Relaxed point defects in Ge4Se9 (Pca21)

Each is one defect in a periodic cell, named by the atoms that it adds and removes. Nearby atoms may have rearranged, and its site needn't be the most stable one. Unless it was free, the lattice is the bulk crystal's, which may come from another functional.

Sb in place of one Ge atom (Ge31SbSe72, charge -1), relaxed in r2SCAN+rVV10:
104
Lattice="0 7.0297 -12.094 0 -7.0297 -12.094 -17.8417 0 0" pbc="T T T"
Se -3.714 -0.403 -20.521
Se -12.733 0.317 -20.498
Se -6.959 1.207 -20.216
Se -9.068 2.293 -20.214
Se -0.085 -2.29 -20.144
Se -15.827 -1.191 -20.14
Ge -2.955 1.325 -19.1
Ge -3.973 -2.17 -18.953
Ge -11.879 -1.335 -19.015
Ge -12.935 2.15 -18.997
Se -6.26 -2.369 -18.398
Se -15.199 2.4 -18.385
Se -9.631 -1.14 -18.305
Se -0.746 1.13 -18.298
Ge -6.313 2.286 -18.198
Ge -15.199 -2.27 -18.106
Ge -0.691 -1.248 -18.085
Ge -9.645 1.236 -18.148
Se -4.332 1.466 -17.203
Se -13.206 -1.541 -17.077
Se -11.574 2.079 -17.058
Se -2.614 -2.143 -17.021
Se -7.98 1.827 -16.567
Se -16.852 -1.728 -16.485
Se -0.399 -4.888 -14.756
Se -5.215 -0.391 -14.528
Se -14.106 0.355 -14.458
Se -5.702 3.251 -14.478
Se -5.903 -3.796 -14.402
Se -14.62 3.785 -14.398
Se -14.632 -3.371 -14.166
Se -1.94 1.224 -14.196
Se -17.66 2.276 -14.185
Se -8.792 -2.207 -14.122
Se -10.873 -1.072 -14.133
Se -8.855 4.808 -14.091
Se -10.966 5.884 -14.009
Ge -5.9 1.352 -13.092
Ge -6.029 -5.681 -12.965
Ge -4.954 -2.158 -12.963
Ge -14.827 -1.359 -12.984
Ge -13.819 2.123 -12.906
Ge -4.954 4.87 -12.907
Ge -14.863 5.629 -12.912
Sb -16.876 -5.54 -12.554
Ge -13.672 -4.854 -12.452
Se -2.662 -2.424 -12.534
Se -11.326 -4.512 -12.405
Se -11.523 2.316 -12.379
Se -2.649 4.706 -12.411
Ge -2.671 -4.812 -12.256
Se -17.079 -1.164 -12.281
Se -8.117 1.229 -12.31
Se -17.104 5.893 -12.296
Ge -2.58 2.32 -12.184
Se -8.208 -5.894 -12.097
Ge -11.472 -2.156 -12.099
Ge -8.176 -1.138 -12.075
Ge -17.106 1.212 -12.115
Ge -11.552 4.683 -12.028
Ge -8.223 5.783 -12.008
Se -4.537 1.459 -11.184
Se -4.626 -5.514 -11.103
Se -13.438 -1.329 -11.091
Se -6.263 -2.036 -10.996
Se -15.203 2.054 -10.986
Se -6.298 4.856 -10.966
Se -13.564 5.313 -10.97
Se -0.903 -5.205 -10.763
Se -9.849 -1.534 -10.463
Se -0.936 1.812 -10.545
Se -14.735 -4.974 -10.433
Se -9.873 5.196 -10.416
Se -3.755 -0.411 -8.466
Se -3.084 -3.794 -8.4
Se -12.087 -3.23 -8.386
Se -3.191 3.24 -8.411
Se -12.687 0.379 -8.332
Se -12.035 3.741 -8.267
Se -0.068 -2.308 -8.106
Se -15.825 -1.183 -8.097
Se -6.978 1.22 -8.137
Se -9.089 2.302 -8.09
Ge -2.999 1.319 -7.043
Ge -3.967 -2.177 -6.895
Ge -11.89 -1.366 -6.942
Ge -12.926 2.138 -6.758
Se -0.748 1.15 -6.379
Se -6.251 -2.366 -6.335
Se -9.648 -1.154 -6.239
Se -15.207 2.374 -6.217
Ge -15.205 -2.25 -6.058
Ge -0.691 -1.215 -6.073
Ge -6.31 2.275 -6.116
Ge -9.648 1.217 -6.031
Se -4.341 1.444 -5.114
Se -2.613 -2.064 -4.962
Se -13.236 -1.455 -5.018
Se -11.535 2.042 -4.855
Se -16.866 -1.684 -4.453
Se -7.953 1.766 -4.474
Se -5.408 -0.403 -2.334
Se -2.405 1.017 -2.184
Se -13.959 0.416 -2.043

Sb in place of one Ge atom (Ge31SbSe72, atomic moments summing to 0.7 μB), loosely relaxed in r2SCAN+rVV10:
104
Lattice="0 7.0297 -12.094 0 -7.0297 -12.094 -17.8417 0 0" pbc="T T T"
Se -3.74 -0.404 -20.498
Se -12.712 0.365 -20.463
Se -6.958 1.206 -20.225
Se -9.06 2.303 -20.205
Se -0.107 -2.322 -20.138
Se -15.85 -1.225 -20.148
Ge -2.967 1.326 -19.088
Ge -11.903 -1.344 -19.04
Ge -3.992 -2.178 -18.937
Ge -12.931 2.158 -18.918
Se -6.268 -2.39 -18.355
Se -9.656 -1.139 -18.357
Se -0.748 1.122 -18.314
Se -15.202 2.405 -18.335
Ge -6.308 2.278 -18.202
Ge -15.212 -2.286 -18.113
Ge -0.709 -1.25 -18.091
Ge -9.64 1.236 -18.145
Se -4.326 1.485 -17.182
Se -13.224 -1.502 -17.105
Se -2.626 -2.132 -17.009
Se -11.544 2.083 -17.009
Se -7.958 1.771 -16.566
Se -16.855 -1.705 -16.497
Se -0.3 -4.536 -14.689
Se -5.234 -0.385 -14.521
Se -5.829 -3.796 -14.419
Se -14.073 0.347 -14.438
Se -5.75 3.283 -14.446
Se -14.601 3.751 -14.415
Se -14.666 -3.331 -14.288
Se -1.938 1.221 -14.2
Se -17.66 2.273 -14.181
Se -8.804 -2.262 -14.118
Se -10.902 -1.161 -14.133
Se -8.798 4.798 -14.093
Se -10.917 5.849 -14.045
Ge -5.928 1.357 -13.087
Ge -5.966 -5.665 -12.969
Ge -14.84 -1.364 -12.995
Ge -4.962 -2.14 -12.95
Ge -13.8 2.118 -12.886
Ge -4.934 4.877 -12.884
Ge -14.843 5.58 -12.935
Ge -13.713 -4.859 -12.695
Se -2.662 -2.325 -12.472
Sb -16.94 -5.692 -12.442
Se -2.639 4.683 -12.382
Se -11.407 -4.602 -12.328
Se -17.083 -1.163 -12.287
Se -8.148 1.201 -12.311
Se -11.514 2.321 -12.332
Ge -2.644 -4.696 -12.212
Ge -2.584 2.297 -12.179
Se -17.06 5.758 -12.18
Se -8.155 -5.878 -12.118
Ge -11.499 -2.217 -12.088
Ge -8.197 -1.168 -12.081
Ge -17.1 1.217 -12.111
Ge -11.51 4.696 -12.048
Ge -8.195 5.801 -12.007
Se -4.551 1.448 -11.185
Se -4.569 -5.495 -11.092
Se -13.489 -1.443 -11.077
Se -6.28 -2.042 -10.992
Se -15.196 2.065 -10.979
Se -13.504 5.428 -11.017
Se -6.274 4.899 -10.943
Se -0.906 -5.157 -10.673
Se -15.011 -4.96 -10.741
Se -9.866 -1.622 -10.468
Se -0.938 1.786 -10.543
Se -9.859 5.226 -10.421
Se -3.732 -0.414 -8.468
Se -3.102 -3.796 -8.389
Se -12.088 -3.262 -8.357
Se -12.686 0.393 -8.375
Se -3.194 3.24 -8.397
Se -12.089 3.757 -8.308
Se -0.076 -2.307 -8.089
Se -15.827 -1.194 -8.089
Se -6.962 1.224 -8.143
Se -9.069 2.304 -8.094
Ge -11.904 -1.346 -6.974
Ge -2.993 1.315 -7.036
Ge -3.969 -2.169 -6.886
Ge -12.926 2.138 -6.782
Se -6.256 -2.373 -6.342
Se -9.657 -1.163 -6.288
Se -0.748 1.152 -6.338
Se -15.2 2.359 -6.201
Ge -0.698 -1.214 -6.057
Ge -6.313 2.255 -6.1
Ge -15.208 -2.24 -6.042
Ge -9.64 1.208 -6.047
Se -4.343 1.407 -5.115
Se -2.612 -2.079 -4.952
Se -13.225 -1.441 -5.035
Se -11.526 2.056 -4.884
Se -7.952 1.71 -4.468
Se -16.871 -1.679 -4.437
Se -5.287 -0.375 -2.32
Se -14.133 0.393 -2.17
Se -2.191 1.211 -2.184

Sb in place of one Ge atom (Ge31SbSe72, charge +1), loosely relaxed in r2SCAN+rVV10:
104
Lattice="0 7.0297 -12.094 0 -7.0297 -12.094 -17.8417 0 0" pbc="T T T"
Se -3.783 -0.385 -20.494
Se -12.744 0.379 -20.495
Se -0.146 -2.307 -20.171
Se -15.886 -1.208 -20.191
Se -6.963 1.207 -20.191
Se -9.065 2.302 -20.187
Ge -11.924 -1.324 -19.078
Ge -3.007 1.339 -19.076
Ge -12.951 2.175 -18.951
Ge -4.023 -2.156 -18.93
Se -6.302 -2.38 -18.372
Se -9.691 -1.144 -18.356
Se -0.768 1.15 -18.353
Se -15.225 2.405 -18.365
Ge -15.257 -2.288 -18.167
Ge -6.329 2.273 -18.158
Ge -0.746 -1.22 -18.128
Ge -9.657 1.231 -18.136
Se -4.345 1.473 -17.152
Se -13.253 -1.533 -17.149
Se -2.647 -2.088 -17.009
Se -11.575 2.095 -17.033
Se -16.9 -1.738 -16.541
Se -7.985 1.731 -16.537
Se -14.136 0.322 -14.605
Se -14.654 -3.327 -14.46
Se -14.735 3.809 -14.478
Se -5.738 -3.749 -14.415
Se -5.153 -0.366 -14.422
Se -5.769 3.277 -14.404
Se -10.843 -1.203 -14.188
Se -1.961 -5.828 -14.137
Se -17.696 -4.744 -14.143
Se -8.732 -2.274 -14.131
Se -2.045 1.166 -14.144
Se -17.785 2.254 -14.15
Se -8.762 4.728 -14.102
Ge -14.859 -1.405 -13.117
Ge -5.9 -5.675 -13.045
Ge -5.937 1.367 -13.019
Ge -14.842 5.716 -13.039
Ge -13.802 -4.875 -12.869
Ge -4.904 -2.149 -12.866
Sb -13.787 2.112 -12.855
Ge -4.896 4.881 -12.876
Se -17.099 -1.236 -12.4
Se -11.308 2.408 -12.437
Se -8.143 -5.855 -12.338
Se -11.537 -4.615 -12.292
Se -2.623 -2.368 -12.31
Se -2.611 4.629 -12.33
Se -17.063 5.887 -12.293
Ge -11.502 -2.231 -12.151
Se -8.15 1.161 -12.214
Ge -17.105 -5.789 -12.08
Ge -2.592 -4.752 -12.107
Ge -8.178 -1.219 -12.058
Ge -17.207 1.123 -12.135
Ge -2.646 2.253 -12.105
Ge -11.456 4.828 -12.123
Ge -8.157 5.843 -12.065
Se -13.494 -1.357 -11.207
Se -4.582 -5.542 -11.108
Se -4.632 1.509 -11.075
Se -13.542 5.344 -11.106
Se -15.18 -4.955 -10.961
Se -6.278 -2.091 -10.944
Se -15.385 2.07 -10.891
Se -6.262 4.971 -10.948
Se -0.936 -5.292 -10.486
Se -9.888 -1.708 -10.495
Se -1.001 1.603 -10.501
Se -9.863 5.396 -10.473
Se -3.177 -3.774 -8.362
Se -12.12 -3.25 -8.4
Se -3.788 -0.39 -8.391
Se -12.685 0.398 -8.416
Se -3.175 3.257 -8.363
Se -12.091 3.781 -8.357
Se -0.144 -2.306 -8.077
Se -15.888 -1.207 -8.128
Se -6.951 1.202 -8.099
Se -9.048 2.302 -8.09
Ge -11.908 -1.341 -7.012
Ge -3.008 1.34 -6.982
Ge -4.015 -2.162 -6.827
Ge -12.939 2.156 -6.839
Se -6.295 -2.376 -6.265
Se -9.674 -1.153 -6.288
Se -0.767 1.158 -6.267
Se -15.225 2.359 -6.289
Ge -15.244 -2.24 -6.085
Ge -6.325 2.268 -6.064
Ge -0.74 -1.212 -6.037
Ge -9.647 1.221 -6.045
Se -13.252 -1.446 -5.091
Se -4.337 1.483 -5.054
Se -2.63 -2.091 -4.911
Se -11.557 2.081 -4.927
Se -16.869 -1.654 -4.452
Se -7.977 1.721 -4.442
Se -5.117 -0.383 -2.354
Se -13.969 0.368 -2.336
Se -10.852 -1.172 -2.072

Be in place of one Ge atom (BeGe31Se72, charge -2), loosely relaxed in r2SCAN+rVV10:
104
Lattice="0 7.0297 -12.094 0 -7.0297 -12.094 -17.8417 0 0" pbc="T T T"
Se -3.759 -0.424 -20.545
Se -12.668 0.387 -20.501
Se -15.838 -1.256 -20.207
Se -6.95 1.203 -20.235
Se -9.053 2.297 -20.182
Ge -11.925 -1.37 -19.095
Ge -2.985 1.315 -19.141
Ge -3.987 -2.176 -18.955
Ge -12.912 2.117 -18.89
Se -6.264 -2.37 -18.361
Se -9.664 -1.184 -18.422
Se -0.74 1.146 -18.45
Se -15.191 2.316 -18.31
Ge -0.696 -1.223 -18.158
Ge -6.299 2.23 -18.189
Ge -15.216 -2.236 -18.126
Ge -9.635 1.183 -18.144
Se -4.306 1.429 -17.202
Se -13.24 -1.4 -17.148
Se -2.61 -2.075 -17.039
Se -11.516 2.03 -16.98
Se -7.936 1.672 -16.563
Se -16.874 -1.636 -16.531
Se -5.7 -3.824 -14.461
Se -5.243 -0.436 -14.51
Se -5.675 3.224 -14.458
Se -14.725 -3.215 -14.368
Se -13.867 0.433 -14.275
Se -14.673 3.642 -14.309
Se -1.963 -5.772 -14.186
Se -8.934 -2.232 -14.156
Se -1.818 1.318 -14.198
Se -8.803 4.757 -14.174
Se -17.689 -4.688 -14.131
Se -11.063 -1.085 -14.098
Se -17.505 2.412 -14.108
Se -10.907 5.828 -14.136
Ge -5.931 -5.716 -13.067
Ge -5.903 1.319 -13.068
Ge -14.842 5.601 -13.069
Ge -14.834 -1.242 -13.011
Ge -13.863 -4.875 -12.905
Ge -4.96 -2.171 -12.926
Ge -4.91 4.847 -12.902
Be -13.795 2.153 -12.832
Se -11.57 -4.624 -12.356
Se -8.152 1.204 -12.357
Se -17.106 5.864 -12.363
Se -8.157 -5.884 -12.322
Se -2.682 -2.355 -12.316
Se -17.084 -1.027 -12.329
Se -11.658 2.372 -12.309
Se -2.649 4.679 -12.288
Ge -2.498 2.282 -12.163
Ge -17.108 -5.84 -12.108
Ge -2.606 -4.741 -12.147
Ge -11.625 -2.239 -12.084
Ge -8.285 -1.172 -12.141
Ge -11.556 4.657 -12.126
Ge -8.227 5.792 -12.107
Ge -16.916 1.353 -12.024
Se -4.483 1.392 -11.197
Se -13.441 5.748 -11.184
Se -4.586 -5.571 -11.148
Se -15.228 -4.963 -10.968
Se -6.38 -2.095 -11.043
Se -13.621 -1.615 -11.011
Se -15 2.088 -10.995
Se -6.312 4.909 -11.004
Se -0.963 -5.296 -10.528
Se -9.933 -1.648 -10.507
Se -0.869 1.854 -10.51
Se -9.892 5.348 -10.512
Se -3.188 -3.786 -8.403
Se -3.769 -0.413 -8.429
Se -12.778 0.345 -8.354
Se -3.171 3.229 -8.387
Se -12.137 3.746 -8.383
Se -12.076 -3.275 -8.306
Se -0.104 -2.327 -8.051
Se -6.982 1.231 -8.12
Se -9.099 2.304 -8.095
Se -0.096 4.686 -8.085
Se -15.841 -1.237 -8.005
Ge -2.989 1.31 -7.011
Ge -4.007 -2.178 -6.856
Ge -11.95 -1.351 -6.923
Ge -12.954 2.151 -6.821
Se -6.284 -2.413 -6.285
Se -9.691 -1.139 -6.255
Se -0.76 1.119 -6.26
Se -15.205 2.409 -6.171
Ge -6.329 2.276 -6.085
Ge -15.227 -2.333 -5.974
Ge -0.711 -1.259 -6.005
Ge -9.668 1.232 -6.032
Se -4.344 1.451 -5.097
Se -13.221 -1.587 -4.96
Se -2.653 -2.112 -4.927
Se -11.573 2.076 -4.904
Se -7.982 1.77 -4.455
Se -16.912 -1.792 -4.385
Se -5.174 -0.423 -2.383
Se -14.153 0.394 -2.37

Be in place of one Ge atom (BeGe31Se72), loosely relaxed in r2SCAN+rVV10:
104
Lattice="0 7.0297 -12.094 0 -7.0297 -12.094 -17.8417 0 0" pbc="T T T"
Se -12.739 0.437 -20.578
Se -3.782 -0.38 -20.524
Se -15.915 -1.195 -20.283
Se -0.173 -2.288 -20.22
Se -6.965 1.244 -20.243
Ge -11.961 -1.306 -19.189
Ge -3.004 1.346 -19.106
Ge -4.021 -2.145 -18.954
Ge -12.962 2.175 -18.964
Se -9.708 -1.152 -18.505
Se -6.303 -2.355 -18.39
Se -0.769 1.158 -18.381
Se -15.224 2.398 -18.343
Ge -15.276 -2.228 -18.238
Ge -0.738 -1.217 -18.16
Ge -9.666 1.215 -18.191
Ge -6.333 2.251 -18.179
Se -13.284 -1.431 -17.247
Se -4.347 1.448 -17.183
Se -11.573 2.053 -17.055
Se -2.639 -2.082 -17.039
Se -16.888 -1.708 -16.574
Se -7.984 1.648 -16.577
Se -5.154 -0.409 -14.464
Se -14.06 0.343 -14.49
Se -5.749 -3.774 -14.434
Se -14.594 -3.359 -14.361
Se -5.682 3.248 -14.438
Se -14.796 3.856 -14.371
Se -1.951 1.188 -14.167
Se -17.686 2.301 -14.153
Se -8.559 4.616 -14.25
Se -8.801 -2.335 -14.083
Se -10.914 -1.26 -14.128
Se -17.621 -4.903 -14.005
Ge -5.887 -5.706 -13.074
Ge -14.846 -1.362 -13.06
Ge -5.902 1.334 -13.055
Ge -13.928 2.198 -12.988
Ge -4.902 -2.172 -12.894
Ge -4.829 4.864 -12.902
Be -15.233 5.418 -12.945
Ge -13.856 -4.798 -12.628
Se -8.148 -5.939 -12.439
Se -2.62 -2.395 -12.35
Se -17.087 -1.171 -12.357
Se -2.556 4.635 -12.359
Ge -11.388 4.76 -12.394
Se -8.147 1.172 -12.348
Se -11.667 2.426 -12.284
Ge -8.101 5.758 -12.188
Ge -2.59 -4.778 -12.087
Se -11.564 -4.617 -12.096
Ge -8.184 -1.196 -12.075
Ge -17.113 1.211 -12.106
Ge -2.573 2.252 -12.137
Ge -11.523 -2.223 -12.043
Se -17.076 5.759 -11.95
Ge -17.135 -5.974 -11.906
Se -13.368 5.987 -11.675
Se -4.615 -5.53 -11.113
Se -13.553 -1.467 -11.098
Se -4.565 1.46 -11.134
Se -6.281 -2.082 -10.972
Se -15.191 2.037 -10.996
Se -6.224 4.945 -10.994
Se -15.315 -4.849 -10.796
Se -9.842 5.234 -10.663
Se -9.869 -1.606 -10.456
Se -0.943 1.684 -10.503
Se -0.998 -5.261 -10.401
Se -12.224 3.869 -8.546
Se -3.207 -3.744 -8.358
Se -3.83 -0.378 -8.388
Se -12.682 0.402 -8.421
Se -3.203 3.256 -8.39
Se -12.117 -3.192 -8.337
Se -9.06 -4.681 -8.111
Se -0.156 -2.293 -8.066
Se -15.897 -1.198 -8.067
Se -6.944 1.208 -8.114
Se -9.047 2.29 -8.141
Ge -3.02 1.352 -6.994
Ge -12.959 2.24 -6.958
Ge -11.965 -1.29 -6.929
Ge -4.049 -2.147 -6.813
Se -15.229 2.42 -6.357
Se -0.784 1.166 -6.273
Se -6.323 -2.392 -6.237
Se -9.727 -1.1 -6.212
Ge -9.669 1.276 -6.074
Ge -6.33 2.296 -6.081
Ge -15.273 -2.249 -6.022
Ge -0.757 -1.205 -6.024
Se -4.343 1.517 -5.063
Se -13.308 -1.405 -5.004
Se -11.574 2.242 -5.043
Se -2.663 -2.07 -4.905
Se -7.997 1.772 -4.47
Se -16.933 -1.701 -4.413
Se -5.043 -0.388 -2.376
Se -10.67 -1.344 -2.345
Se -1.922 1.117 -1.978
Se -13.828 0.042 -1.668

Be in place of one Ge atom (BeGe31Se72, charge +2), loosely relaxed in r2SCAN+rVV10:
104
Lattice="0 7.0297 -12.094 0 -7.0297 -12.094 -17.8417 0 0" pbc="T T T"
Se -12.632 0.436 -20.498
Se -3.79 -0.401 -20.447
Se -15.885 -1.237 -20.158
Se -6.884 1.17 -20.225
Se -8.975 2.275 -20.222
Ge -2.955 1.327 -19.057
Ge -11.953 -1.292 -19.036
Ge -12.888 2.235 -18.985
Ge -4.037 -2.167 -18.88
Se -9.697 -1.173 -18.363
Se -0.717 1.116 -18.359
Se -6.307 -2.397 -18.307
Se -15.143 2.418 -18.307
Ge -9.603 1.199 -18.191
Ge -6.273 2.231 -18.18
Ge -15.242 -2.261 -18.108
Ge -0.742 -1.255 -18.136
Se -13.313 -1.314 -17.115
Se -4.292 1.475 -17.139
Se -11.465 2.178 -17.105
Se -2.632 -2.117 -16.987
Se -7.917 1.621 -16.581
Se -16.952 -1.817 -16.52
Se -5.84 3.255 -14.481
Se -10.672 -1.417 -14.373
Se -14.33 3.851 -14.4
Se -8.751 4.901 -14.381
Se -5.656 -3.743 -14.336
Se -14.712 -3.113 -14.343
Se -4.775 -0.322 -14.251
Se -15.123 0.651 -14.34
Se -8.553 -2.466 -14.229
Se -17.786 -4.789 -14.08
Se -17.289 1.538 -14.065
Se -2.552 0.563 -13.994
Se -12.315 2.928 -13.491
Ge -5.936 -5.706 -12.987
Ge -6.013 1.453 -12.978
Ge -4.878 4.845 -12.991
Ge -14.78 5.839 -13.03
Ge -13.915 -4.793 -12.859
Ge -15.024 -1.343 -12.849
Be -14.351 2.184 -12.819
Ge -4.754 -2.283 -12.696
Se -8.259 1.02 -12.584
Se -2.592 4.399 -12.579
Ge -11.534 5.069 -12.392
Se -8.187 -5.903 -12.307
Ge -11.462 -2.229 -12.299
Se -17.007 5.789 -12.33
Se -11.688 -4.579 -12.151
Se -2.491 -2.545 -12.18
Ge -8.125 -1.341 -12.161
Ge -8.151 5.765 -12.228
Ge -17.156 -5.883 -12.067
Ge -2.776 2.072 -12.082
Ge -2.615 -4.944 -12.031
Ge -17.085 1.097 -11.693
Se -17.006 -1.301 -11.624
Se -13.191 -0.857 -11.489
Se -13.376 5.811 -11.167
Se -6.251 4.937 -11.066
Se -4.654 -5.589 -11.035
Se -4.8 1.59 -10.982
Se -15.291 -4.933 -10.949
Se -6.23 -2.013 -10.89
Se -15.226 2.221 -10.883
Se -9.843 4.898 -10.774
Se -9.845 -1.793 -10.619
Se -0.993 -5.604 -10.434
Se -1.123 1.717 -10.427
Se -12.186 -3.16 -8.461
Se -3.753 -0.39 -8.359
Se -12.708 0.447 -8.399
Se -3.111 -3.783 -8.344
Se -3.175 3.251 -8.314
Se -12.203 3.853 -8.349
Se -15.837 -1.196 -8.063
Se -6.932 1.198 -8.089
Se -9.015 2.316 -8.065
Se -0.135 4.69 -8.082
Se -0.079 -2.323 -7.999
Ge -11.901 -1.3 -7.033
Ge -2.956 1.33 -6.941
Ge -3.977 -2.182 -6.813
Ge -12.921 2.196 -6.812
Se -6.258 -2.415 -6.261
Se -9.653 -1.145 -6.334
Se -0.717 1.144 -6.226
Se -15.163 2.388 -6.113
Ge -15.186 -2.229 -6.031
Ge -0.686 -1.23 -5.966
Ge -9.62 1.219 -6.035
Ge -6.292 2.249 -6.047
Se -13.188 -1.407 -5.072
Se -4.307 1.478 -5.03
Se -2.609 -2.096 -4.884
Se -11.499 2.14 -4.927
Se -16.808 -1.682 -4.381
Se -7.925 1.648 -4.431
Se -5.069 -0.335 -2.364
Se -14.128 0.527 -2.405
Se -10.734 -0.834 -2.224
Se -2.026 1.114 -2.031

Be in place of one Ge atom (BeGe31Se72, charge -1, atomic moments summing to 0.6 μB), loosely relaxed in r2SCAN+rVV10:
104
Lattice="0 7.0297 -12.094 0 -7.0297 -12.094 -17.8417 0 0" pbc="T T T"
Se -12.762 0.4 -20.555
Se -3.768 -0.417 -20.533
Se -15.88 -1.236 -20.264
Se -6.97 1.224 -20.248
Ge -11.951 -1.341 -19.175
Ge -2.997 1.319 -19.123
Ge -4.007 -2.168 -18.947
Ge -12.96 2.137 -18.94
Se -9.693 -1.17 -18.501
Se -0.762 1.139 -18.394
Se -6.282 -2.374 -18.348
Se -15.226 2.363 -18.33
Ge -15.248 -2.257 -18.206
Ge -0.716 -1.235 -18.161
Ge -9.665 1.196 -18.184
Ge -6.33 2.236 -18.191
Se -13.251 -1.466 -17.22
Se -4.343 1.424 -17.201
Se -2.618 -2.104 -17.04
Se -11.564 2.026 -17.033
Se -16.873 -1.703 -16.566
Se -7.982 1.664 -16.58
Se -5.179 -0.424 -14.475
Se -14.024 0.367 -14.461
Se -5.677 3.228 -14.46
Se -5.734 -3.796 -14.419
Se -14.607 -3.308 -14.373
Se -14.794 3.878 -14.347
Se -1.881 1.269 -14.184
Se -8.735 4.779 -14.202
Se -1.924 -5.838 -14.126
Se -8.809 -2.295 -14.105
Se -10.92 -1.216 -14.115
Se -17.597 2.387 -14.149
Se -17.631 -4.818 -14.046
Ge -5.879 1.333 -13.061
Ge -5.913 -5.707 -13.037
Ge -14.827 -1.347 -13.045
Ge -13.863 2.241 -12.983
Be -15.05 5.577 -12.977
Ge -4.906 -2.172 -12.894
Ge -4.891 4.855 -12.908
Ge -13.855 -4.896 -12.747
Se -17.074 -1.104 -12.353
Se -11.58 2.46 -12.383
Se -2.605 4.699 -12.361
Se -8.141 -5.879 -12.284
Se -2.632 -2.384 -12.322
Se -8.113 1.177 -12.305
Se -11.563 -4.635 -12.192
Ge -2.529 2.315 -12.163
Ge -11.53 4.832 -12.213
Ge -2.565 -4.772 -12.104
Ge -11.537 -2.258 -12.061
Ge -8.193 -1.195 -12.078
Ge -17.048 1.276 -12.104
Se -17.027 5.804 -12.121
Ge -8.18 5.802 -12.119
Ge -17.098 -5.951 -11.978
Se -13.497 5.789 -11.374
Se -4.502 1.456 -11.166
Se -4.569 -5.569 -11.124
Se -13.531 -1.458 -11.087
Se -6.29 -2.093 -10.979
Se -15.12 2.06 -10.979
Se -6.29 4.898 -11.003
Se -15.283 -4.843 -10.875
Se -9.876 5.298 -10.557
Se -9.873 -1.644 -10.47
Se -0.892 1.798 -10.519
Se -0.961 -5.267 -10.442
Se -12.18 3.781 -8.469
Se -3.191 -3.774 -8.376
Se -3.801 -0.406 -8.407
Se -12.708 0.362 -8.382
Se -3.212 3.229 -8.387
Se -12.105 -3.247 -8.333
Se -9.069 -4.703 -8.111
Se -0.125 -2.32 -8.062
Se -6.959 1.218 -8.111
Se -9.071 2.289 -8.105
Se -0.144 4.712 -8.116
Se -15.864 -1.226 -8.049
Ge -3.013 1.322 -7
Ge -11.947 -1.344 -6.926
Ge -12.95 2.179 -6.878
Ge -4.025 -2.174 -6.833
Se -6.3 -2.406 -6.256
Se -0.777 1.141 -6.278
Se -15.22 2.387 -6.284
Se -9.698 -1.142 -6.237
Ge -6.329 2.274 -6.069
Ge -15.247 -2.286 -6.001
Ge -0.734 -1.232 -6.024
Ge -9.665 1.233 -6.045
Se -4.345 1.464 -5.071
Se -13.262 -1.49 -4.987
Se -11.571 2.133 -4.96
Se -2.65 -2.095 -4.917
Se -7.988 1.746 -4.45
Se -16.916 -1.715 -4.406
Se -5.17 -0.403 -2.372
Se -10.822 -1.137 -2.131
Se -13.963 0.17 -1.964
